Relaxed surfaces of Mg4Rh7As6 (Im-3m)

Miller indices refer to the conventional cell with roughly a = 8.1 Å. A slab's termination, or an adsorbate's site, needn't be the most stable one. Unless it was free, the lattice is the bulk crystal's, which may come from another functional.

A (111) slab with H added as an adsorbate (As24HMg16Rh28), relaxed in RPBE with the first 35 atoms held:
69
Lattice="11.6024 0 0 5.8012 10.0479 0 0 0 22.9355" pbc="T T F"
Rh 11.602 6.699 6.373
Mg 0 0 6.845
As 3.899 2.251 6.763
As 7.704 2.251 6.763
As 5.801 5.546 6.763
Rh 2.923 0.047 7.218
Rh 8.679 0.047 7.218
Mg 5.801 0.069 7.211
Rh 1.503 2.508 7.218
Rh 10.1 2.508 7.218
Mg 2.96 4.989 7.211
Mg 8.642 4.989 7.211
Rh 4.381 7.493 7.218
Rh 7.222 7.493 7.218
As 11.602 4.503 7.314
As 9.701 7.796 7.314
As 13.504 7.796 7.314
Rh 5.801 3.349 8.288
As 11.602 2.108 9.166
As 7.627 8.994 9.166
As 15.578 8.994 9.166
Mg 2.901 1.675 9.472
Mg 8.702 1.675 9.472
Rh 10.152 4.187 9.472
Rh 13.053 4.187 9.472
Mg 5.801 6.699 9.472
Rh 8.702 6.699 9.472
Mg 11.602 6.699 9.472
Rh 14.503 6.699 9.472
Rh 10.152 9.211 9.472
Rh 13.053 9.211 9.472
As 5.801 1.241 9.779
As 3.976 4.403 9.779
As 7.627 4.403 9.779
Rh 0 0 10.657
As 13.422 5.648 11.473
As 9.788 5.652 11.477
As 11.601 8.793 11.477
Rh 4.334 0.851 11.831
Rh 7.243 0.876 11.817
Rh 2.923 3.331 11.815
Rh 8.664 3.337 11.817
Mg 11.604 3.441 11.838
Rh 4.378 5.851 11.815
Rh 7.231 5.869 11.831
Mg 14.424 8.327 11.838
Mg 8.788 8.324 11.871
As 1.838 1.055 12.147
As 9.768 1.059 12.137
Mg 5.791 3.355 12.063
As 5.807 7.929 12.147
Rh 11.608 6.695 12.995
As 3.898 2.264 14.029
As 7.665 2.273 14.031
Mg 8.781 5.068 14.049
Mg 14.397 5.085 14.036
As 5.79 5.541 14.029
Mg 11.604 9.957 14.049
Rh 13.011 2.546 14.067
Rh 10.169 2.557 14.056
Rh 7.3 7.553 14.122
Rh 15.903 7.555 14.067
Rh 8.712 9.997 14.122
Rh 14.472 10.011 14.056
Mg 11.48 0.071 14.418
As 11.593 4.489 14.548
As 13.511 7.811 14.548
As 9.755 7.765 14.555
H 7.386 9.133 14.948

A (111) slab with H added as an adsorbate (As24HMg16Rh28), relaxed in RPBE with the first 47 atoms held:
69
Lattice="11.6024 0 0 5.8012 10.0479 0 0 0 22.9355" pbc="T T F"
As 11.602 4.486 5.875
As 9.686 7.805 5.875
As 13.519 7.805 5.875
Mg 0 0 5.971
Mg 8.78 5.069 6.343
Mg 14.424 5.069 6.343
Mg 11.602 9.957 6.343
As 3.927 2.267 6.425
As 7.676 2.267 6.425
Rh 10.187 2.541 6.358
Rh 13.018 2.541 6.358
As 5.801 5.514 6.425
Rh 7.294 7.552 6.358
Rh 15.911 7.552 6.358
Rh 8.709 10.003 6.358
Rh 14.496 10.003 6.358
Rh 11.602 6.699 7.383
As 1.825 1.054 8.288
As 9.777 1.054 8.288
As 5.801 7.94 8.288
Rh 4.351 0.837 8.595
Rh 7.251 0.837 8.595
Rh 2.901 3.349 8.595
Mg 5.801 3.349 8.595
Rh 8.702 3.349 8.595
Mg 11.602 3.349 8.595
Rh 4.351 5.861 8.595
Rh 7.251 5.861 8.595
Mg 8.702 8.373 8.595
Mg 14.503 8.373 8.595
As 9.777 5.645 8.901
As 13.428 5.645 8.901
As 11.602 8.806 8.901
Rh 0 0 9.779
As 5.801 1.241 10.657
As 3.976 4.403 10.657
As 7.627 4.403 10.657
Mg 2.901 1.675 10.963
Mg 8.702 1.675 10.963
Rh 10.152 4.187 10.963
Rh 13.053 4.187 10.963
Mg 5.801 6.699 10.963
Rh 8.702 6.699 10.963
Mg 11.602 6.699 10.963
Rh 14.503 6.699 10.963
Rh 10.152 9.211 10.963
Rh 13.053 9.211 10.963
As 11.6 2.115 11.283
As 7.625 8.995 11.283
As 15.57 8.992 11.283
Rh 5.795 3.353 12.153
As 11.608 4.498 13.121
As 9.712 7.79 13.116
As 13.511 7.795 13.12
Rh 2.938 0.042 13.226
Mg 5.799 0.059 13.231
Rh 1.502 2.507 13.228
Mg 2.967 4.986 13.22
Mg 8.65 4.997 13.231
Rh 4.38 7.493 13.228
Rh 7.234 7.482 13.226
Rh 8.679 0.056 13.259
Rh 10.092 2.504 13.259
Mg 5.916 9.981 13.591
As 3.897 2.25 13.674
As 7.634 2.292 13.673
As 5.801 5.548 13.675
H 9.986 0.932 14.109
Rh 11.606 6.697 14.059

A (111) slab with H added as an adsorbate (As24HMg16Rh28), relaxed in RPBE with the first 35 atoms held:
69
Lattice="11.6024 0 0 5.8012 10.0479 0 0 0 22.9355" pbc="T T F"
Rh 11.602 6.699 6.373
Mg 0 0 6.845
As 3.899 2.251 6.763
As 7.704 2.251 6.763
As 5.801 5.546 6.763
Rh 2.923 0.047 7.218
Rh 8.679 0.047 7.218
Mg 5.801 0.069 7.211
Rh 1.503 2.508 7.218
Rh 10.1 2.508 7.218
Mg 2.96 4.989 7.211
Mg 8.642 4.989 7.211
Rh 4.381 7.493 7.218
Rh 7.222 7.493 7.218
As 11.602 4.503 7.314
As 9.701 7.796 7.314
As 13.504 7.796 7.314
Rh 5.801 3.349 8.288
As 11.602 2.108 9.166
As 7.627 8.994 9.166
As 15.578 8.994 9.166
Mg 2.901 1.675 9.472
Mg 8.702 1.675 9.472
Rh 10.152 4.187 9.472
Rh 13.053 4.187 9.472
Mg 5.801 6.699 9.472
Rh 8.702 6.699 9.472
Mg 11.602 6.699 9.472
Rh 14.503 6.699 9.472
Rh 10.152 9.211 9.472
Rh 13.053 9.211 9.472
As 5.801 1.241 9.779
As 3.976 4.403 9.779
As 7.627 4.403 9.779
Rh 0 0 10.657
As 13.415 5.649 11.481
As 9.789 5.652 11.476
As 11.6 8.793 11.481
Rh 4.34 0.854 11.834
Rh 7.249 0.874 11.823
Rh 2.909 3.332 11.834
Rh 8.681 3.329 11.816
Mg 11.605 3.425 11.84
Rh 4.381 5.841 11.823
Rh 7.223 5.853 11.816
Mg 8.769 8.338 11.84
Mg 14.424 8.327 11.835
Mg 5.819 3.36 12.041
As 1.85 1.068 12.147
As 9.781 1.055 12.153
As 5.804 7.943 12.153
Rh 11.608 6.702 13
As 3.994 2.306 14.003
As 7.696 2.26 14.044
Mg 8.781 5.07 14.039
As 5.806 5.535 14.044
Rh 10.19 2.561 14.068
Mg 14.435 5.08 14.055
Rh 7.312 7.544 14.068
Rh 15.909 7.552 14.061
Mg 11.617 9.962 14.055
Rh 14.495 10.002 14.061
Rh 2.893 0.013 14.159
Rh 1.458 2.499 14.159
As 11.626 4.484 14.516
As 9.696 7.827 14.516
As 13.513 7.802 14.542
Mg 17.345 10.014 14.456
H 1.718 0.992 15.103

A (111) slab with H added as an adsorbate (As24HMg16Rh28), relaxed in RPBE with the first 47 atoms held:
69
Lattice="11.6024 0 0 5.8012 10.0479 0 0 0 22.9355" pbc="T T F"
As 11.602 4.486 5.875
As 9.686 7.805 5.875
As 13.519 7.805 5.875
Mg 0 0 5.971
Mg 8.78 5.069 6.343
Mg 14.424 5.069 6.343
Mg 11.602 9.957 6.343
As 3.927 2.267 6.425
As 7.676 2.267 6.425
Rh 10.187 2.541 6.358
Rh 13.018 2.541 6.358
As 5.801 5.514 6.425
Rh 7.294 7.552 6.358
Rh 15.911 7.552 6.358
Rh 8.709 10.003 6.358
Rh 14.496 10.003 6.358
Rh 11.602 6.699 7.383
As 1.825 1.054 8.288
As 9.777 1.054 8.288
As 5.801 7.94 8.288
Rh 4.351 0.837 8.595
Rh 7.251 0.837 8.595
Rh 2.901 3.349 8.595
Mg 5.801 3.349 8.595
Rh 8.702 3.349 8.595
Mg 11.602 3.349 8.595
Rh 4.351 5.861 8.595
Rh 7.251 5.861 8.595
Mg 8.702 8.373 8.595
Mg 14.503 8.373 8.595
As 9.777 5.645 8.901
As 13.428 5.645 8.901
As 11.602 8.806 8.901
Rh 0 0 9.779
As 5.801 1.241 10.657
As 3.976 4.403 10.657
As 7.627 4.403 10.657
Mg 2.901 1.675 10.963
Mg 8.702 1.675 10.963
Rh 10.152 4.187 10.963
Rh 13.053 4.187 10.963
Mg 5.801 6.699 10.963
Rh 8.702 6.699 10.963
Mg 11.602 6.699 10.963
Rh 14.503 6.699 10.963
Rh 10.152 9.211 10.963
Rh 13.053 9.211 10.963
As 11.608 2.085 11.273
As 7.609 9.01 11.273
As 15.573 8.991 11.322
Rh 5.803 3.35 12.174
As 11.635 4.445 13.089
As 13.416 7.745 13.135
As 9.667 7.854 13.089
Rh 8.63 0.027 13.246
Rh 2.917 0.077 13.216
Mg 5.804 0.102 13.226
Rh 1.526 2.488 13.216
Rh 10.112 2.453 13.195
Mg 2.99 4.976 13.226
Rh 4.339 7.46 13.246
Rh 7.181 7.531 13.195
Mg 8.826 5.096 13.357
Mg 17.378 10.033 13.62
As 3.919 2.263 13.691
As 7.726 2.273 13.662
As 5.831 5.555 13.662
Rh 11.361 6.559 14.149
H 10.139 5.854 14.987

A (111) slab with OH added as an adsorbate (As24HMg16ORh28), relaxed in RPBE with the first 47 atoms held:
70
Lattice="11.6024 0 0 5.8012 10.0479 0 0 0 22.9355" pbc="T T F"
As 11.602 4.486 5.875
As 9.686 7.805 5.875
As 13.519 7.805 5.875
Mg 0 0 5.971
Mg 8.78 5.069 6.343
Mg 14.424 5.069 6.343
Mg 11.602 9.957 6.343
As 3.927 2.267 6.425
As 7.676 2.267 6.425
Rh 10.187 2.541 6.358
Rh 13.018 2.541 6.358
As 5.801 5.514 6.425
Rh 7.294 7.552 6.358
Rh 15.911 7.552 6.358
Rh 8.709 10.003 6.358
Rh 14.496 10.003 6.358
Rh 11.602 6.699 7.383
As 1.825 1.054 8.288
As 9.777 1.054 8.288
As 5.801 7.94 8.288
Rh 4.351 0.837 8.595
Rh 7.251 0.837 8.595
Rh 2.901 3.349 8.595
Mg 5.801 3.349 8.595
Rh 8.702 3.349 8.595
Mg 11.602 3.349 8.595
Rh 4.351 5.861 8.595
Rh 7.251 5.861 8.595
Mg 8.702 8.373 8.595
Mg 14.503 8.373 8.595
As 9.777 5.645 8.901
As 13.428 5.645 8.901
As 11.602 8.806 8.901
Rh 0 0 9.779
As 5.801 1.241 10.657
As 3.976 4.403 10.657
As 7.627 4.403 10.657
Mg 2.901 1.675 10.963
Mg 8.702 1.675 10.963
Rh 10.152 4.187 10.963
Rh 13.053 4.187 10.963
Mg 5.801 6.699 10.963
Rh 8.702 6.699 10.963
Mg 11.602 6.699 10.963
Rh 14.503 6.699 10.963
Rh 10.152 9.211 10.963
Rh 13.053 9.211 10.963
As 11.607 2.082 11.274
As 7.606 9.012 11.276
As 15.57 8.989 11.317
Rh 5.808 3.352 12.184
As 9.698 7.857 13.044
As 11.653 4.469 13.052
As 13.394 7.732 13.126
Rh 2.923 0.075 13.221
Mg 5.798 0.105 13.227
Rh 10.12 2.444 13.195
Rh 1.528 2.492 13.217
Mg 2.994 4.965 13.225
Rh 7.179 7.537 13.197
Rh 8.618 0.009 13.252
Rh 4.319 7.455 13.253
Mg 8.752 5.031 13.499
Mg 17.375 10.029 13.621
As 7.731 2.247 13.665
As 3.919 2.261 13.693
As 5.817 5.569 13.664
Rh 11.444 6.619 14.135
O 9.763 5.604 15.132
H 9.331 6.243 15.722

A (111) slab with OH added as an adsorbate (As24HMg16ORh28), relaxed in RPBE with the first 35 atoms held:
70
Lattice="11.6024 0 0 5.8012 10.0479 0 0 0 22.9355" pbc="T T F"
Rh 11.602 6.699 6.373
Mg 0 0 6.845
As 3.899 2.251 6.763
As 7.704 2.251 6.763
As 5.801 5.546 6.763
Rh 2.923 0.047 7.218
Rh 8.679 0.047 7.218
Mg 5.801 0.069 7.211
Rh 1.503 2.508 7.218
Rh 10.1 2.508 7.218
Mg 2.96 4.989 7.211
Mg 8.642 4.989 7.211
Rh 4.381 7.493 7.218
Rh 7.222 7.493 7.218
As 11.602 4.503 7.314
As 9.701 7.796 7.314
As 13.504 7.796 7.314
Rh 5.801 3.349 8.288
As 11.602 2.108 9.166
As 7.627 8.994 9.166
As 15.578 8.994 9.166
Mg 2.901 1.675 9.472
Mg 8.702 1.675 9.472
Rh 10.152 4.187 9.472
Rh 13.053 4.187 9.472
Mg 5.801 6.699 9.472
Rh 8.702 6.699 9.472
Mg 11.602 6.699 9.472
Rh 14.503 6.699 9.472
Rh 10.152 9.211 9.472
Rh 13.053 9.211 9.472
As 5.801 1.241 9.779
As 3.976 4.403 9.779
As 7.627 4.403 9.779
Rh 0 0 10.657
As 9.79 5.649 11.479
As 13.423 5.647 11.472
As 11.605 8.792 11.479
Rh 4.322 0.825 11.843
Rh 7.25 0.872 11.815
Rh 2.933 3.325 11.812
Rh 8.672 3.333 11.815
Mg 11.61 3.435 11.843
Rh 4.388 5.845 11.812
Rh 7.247 5.893 11.844
Mg 14.433 8.323 11.842
Mg 8.816 8.307 11.908
Mg 5.807 3.346 12.019
As 1.824 1.038 12.152
As 9.779 1.052 12.158
As 5.814 7.95 12.152
Rh 11.613 6.693 13.001
As 3.925 2.252 13.992
As 7.684 2.262 14.028
Mg 8.808 5.099 14.041
Mg 14.4 5.083 14.028
As 5.813 5.522 13.992
Mg 11.591 9.919 14.04
Rh 13.034 2.543 14.064
Rh 10.179 2.56 14.067
Rh 7.292 7.544 14.123
Rh 15.916 7.536 14.063
Rh 8.716 10.008 14.123
Rh 14.475 10 14.067
As 11.609 4.486 14.552
As 9.783 7.749 14.615
As 13.521 7.799 14.552
Mg 11.412 0.11 14.687
O 7.136 9.277 15.61
H 7.506 9.063 16.478
